Relaxed crystal structures

Cu2HgSnSe4 (I-42m), relaxed in HSE06:
{"group": "I-42m", "cell": {"a": 5.886, "c": 11.506}, "sites": [["Cu", "4d", 0, 0.5, 0.25], ["Hg", "2a", 0, 0, 0], ["Sn", "2b", 0, 0, 0.5], ["Se", "8i", 0.2586, 0.2586, 0.1382]]}

TlCu2InSe4 (I-42m), relaxed in r2SCAN:
{"group": "I-42m", "cell": {"a": 5.891, "c": 11.599}, "sites": [["Cu", "4d", 0, 0.5, 0.25], ["Tl", "2a", 0, 0, 0], ["In", "2b", 0, 0, 0.5], ["Se", "8i", 0.2569, 0.2569, 0.1434]]}

TlCu2GaSe4 (I-42m), relaxed in r2SCAN:
{"group": "I-42m", "cell": {"a": 5.793, "c": 11.289}, "sites": [["Cu", "4d", 0, 0.5, 0.25], ["Tl", "2a", 0, 0, 0], ["Ga", "2b", 0, 0, 0.5], ["Se", "8i", 0.2711, 0.2711, 0.1379]]}

TlCu2GaSe4 (I-42m), relaxed in HSE06:
{"group": "I-42m", "cell": {"a": 5.778, "c": 11.434}, "sites": [["Cu", "4d", 0, 0.5, 0.25], ["Tl", "2a", 0, 0, 0], ["Ga", "2b", 0, 0, 0.5], ["Se", "8i", 0.2687, 0.2687, 0.1343]]}

TlCu2GaSe4 (I-4), relaxed in r2SCAN:
{"group": "I-4", "cell": {"a": 5.735, "c": 11.529}, "sites": [["Cu", "2a", 0, 0, 0], ["Cu", "2c", 0, 0.5, 0.25], ["Tl", "2d", 0, 0.5, 0.75], ["Ga", "2b", 0, 0, 0.5], ["Se", "8g", 0.2263, 0.271, 0.1162]]}

TlCu2GaSe4 (Pmn21), relaxed in r2SCAN:
{"group": "Pmn2_1", "cell": {"a": 8.143, "b": 6.973, "c": 6.677}, "sites": [["Cu", "4b", 0.2517, 0.3295, 0], ["Tl", "2a", 0, 0.8422, -0.0001], ["Ga", "2a", 0, 0.1733, 0.498], ["Se", "2a", 0, 0.8354, 0.4071], ["Se", "2a", 0, 0.2063, 0.8617], ["Se", "4b", 0.232, 0.349, 0.3606]]}
